Relaxed structures: Si0.03125Ge0.96875/Si0.125Ge0.875 on Si0.75Ge0.25(110)

Each layer is strained to the substrate's lattice, and an alloy is one quasirandom cell.

Bulk Si0.03125Ge0.96875, strained in its (110) plane (Si0.03125Ge0.96875), relaxed in r2SCAN+rVV10:
{"group": "Pmm2", "cell": {"a": 7.758, "b": 8.098, "c": 10.972}, "sites": [["Ge", "1a", 0, 0, 0.4985], ["Ge", "1a", 0, 0, 0.9985], ["Ge", "1b", 0, 0.5, 0.4983], ["Ge", "1b", 0, 0.5, 0.9984], ["Ge", "1c", 0.5, 0, 0.4984], ["Ge", "1c", 0.5, 0, 0.9982], ["Ge", "1d", 0.5, 0.5, 0.4984], ["Ge", "2e", 0.2502, 0, 0.1266], ["Ge", "2e", 0.2506, 0, 0.6271], ["Ge", "2f", 0.2499, 0.5, 0.6266], ["Ge", "2f", 0.2533, 0.5, 0.1245], ["Ge", "2g", 0, 0.25, 0.8765], ["Ge", "2g", 0, 0.2504, 0.376], ["Ge", "2h", 0.5, 0.25, 0.3766], ["Ge", "2h", 0.5, 0.2535, 0.8786], ["Ge", "4i", 0.2505, 0.2505, 0.2479], ["Ge", "4i", 0.2506, 0.2505, 0.7489], ["Si", "1d", 0.5, 0.5, 0.9987]]}

A superlattice of the two layers (118 Ge and 10 Si atoms), relaxed in r2SCAN:
128
Lattice="7.7584 0 0 0 10.972 0 0 0 32.2824" pbc="T T T"
Si 0.003 0.015 1.008
Ge 3.876 0.02 1.014
Ge 1.941 4.099 1.008
Ge 5.817 4.1 1.01
Ge 0.003 5.506 1.015
Ge 3.876 5.511 1.011
Ge 1.914 9.605 1.007
Ge 5.845 9.607 1.009
Ge 7.757 1.334 3.004
Ge 3.88 1.356 3.038
Ge 1.935 2.755 3.028
Ge 5.823 2.759 3.032
Ge 3.88 6.849 3.034
Ge 7.757 6.843 3.038
Ge 1.936 8.254 3.029
Ge 5.823 8.258 3.033
Ge 0 0.023 5.06
Ge 3.879 0.02 5.062
Ge 1.935 4.093 5.058
Ge 5.824 4.093 5.062
Ge 0 5.507 5.062
Ge 3.879 5.505 5.061
Ge 1.938 9.586 5.058
Ge 5.82 9.586 5.062
Ge 0 1.334 7.115
Ge 3.879 1.357 7.086
Ge 1.935 2.757 7.088
Ge 5.824 2.756 7.089
Ge 0 6.843 7.086
Ge 3.879 6.849 7.089
Ge 1.936 8.256 7.088
Ge 5.823 8.255 7.09
Si 0 0.017 9.111
Ge 3.879 0.02 9.109
Ge 1.94 4.1 9.109
Ge 5.818 4.1 9.109
Ge 0 5.506 9.109
Ge 3.879 5.507 9.11
Ge 1.913 9.609 9.11
Ge 5.846 9.609 9.109
Ge 0 1.334 11.108
Ge 3.879 1.357 11.133
Ge 1.935 2.757 11.131
Ge 5.824 2.757 11.129
Ge 0 6.843 11.132
Ge 3.879 6.85 11.13
Ge 1.936 8.256 11.131
Ge 5.823 8.256 11.129
Ge 0 0.021 13.163
Ge 3.88 0.019 13.156
Ge 1.936 4.095 13.16
Ge 5.823 4.095 13.156
Ge 0 5.508 13.156
Ge 3.88 5.508 13.159
Ge 1.939 9.585 13.161
Ge 5.82 9.585 13.158
Ge 7.757 1.334 15.218
Ge 3.881 1.357 15.179
Ge 1.935 2.754 15.186
Ge 5.824 2.758 15.184
Ge 3.881 6.85 15.191
Ge 7.757 6.843 15.18
Ge 1.934 8.256 15.193
Ge 5.825 8.261 15.19
Si 0.005 0.039 17.233
Ge 3.876 0.019 17.2
Ge 1.936 4.089 17.21
Ge 5.822 4.092 17.209
Ge 0.003 5.503 17.199
Ge 3.876 5.497 17.206
Ge 1.908 9.613 17.213
Ge 5.851 9.617 17.21
Si 0.011 1.336 19.198
Ge 3.869 1.355 19.221
Ge 5.851 2.716 19.212
Ge 1.908 2.752 19.242
Ge 0.01 6.84 19.22
Ge 3.869 6.846 19.218
Ge 5.822 8.239 19.212
Ge 1.936 8.272 19.243
Ge 0.026 0.015 21.198
Si 1.931 4.088 21.223
Ge 5.827 4.083 21.218
Ge 0.026 5.475 21.223
Ge 3.853 5.466 21.22
Si 1.932 9.593 21.224
Ge 5.826 9.588 21.22
Ge 3.853 10.959 21.223
Ge 3.87 1.354 23.226
Ge 5.825 2.742 23.235
Ge 1.934 2.771 23.211
Ge 0.009 6.84 23.227
Ge 3.87 6.848 23.229
Ge 5.827 8.247 23.236
Ge 1.931 8.276 23.211
Ge 0.009 1.331 23.256
Ge 3.873 0.018 25.247
Ge 1.937 4.089 25.249
Ge 0.006 5.503 25.246
Ge 3.873 5.5 25.249
Si 0.007 0.036 25.271
Ge 5.821 4.093 25.25
Ge 1.909 9.608 25.251
Ge 5.85 9.615 25.251
Si 0.01 1.336 27.233
Ge 3.87 1.355 27.266
Ge 1.908 2.749 27.279
Ge 5.85 2.718 27.255
Ge 0.009 6.839 27.266
Ge 3.87 6.844 27.263
Ge 5.822 8.24 27.257
Ge 1.936 8.269 27.282
Ge 0.025 0.017 29.233
Si 1.93 4.086 29.262
Ge 5.827 4.081 29.265
Ge 0.026 5.474 29.27
Ge 3.853 5.463 29.264
Si 1.931 9.594 29.261
Ge 5.826 9.589 29.264
Ge 3.852 10.959 29.269
Ge 1.932 8.276 31.248
Ge 0.01 1.33 31.293
Ge 3.869 1.354 31.273
Ge 5.824 2.739 31.282
Ge 1.934 2.773 31.254
Ge 0.009 6.84 31.273
Ge 3.868 6.848 31.268
Ge 5.824 8.243 31.277
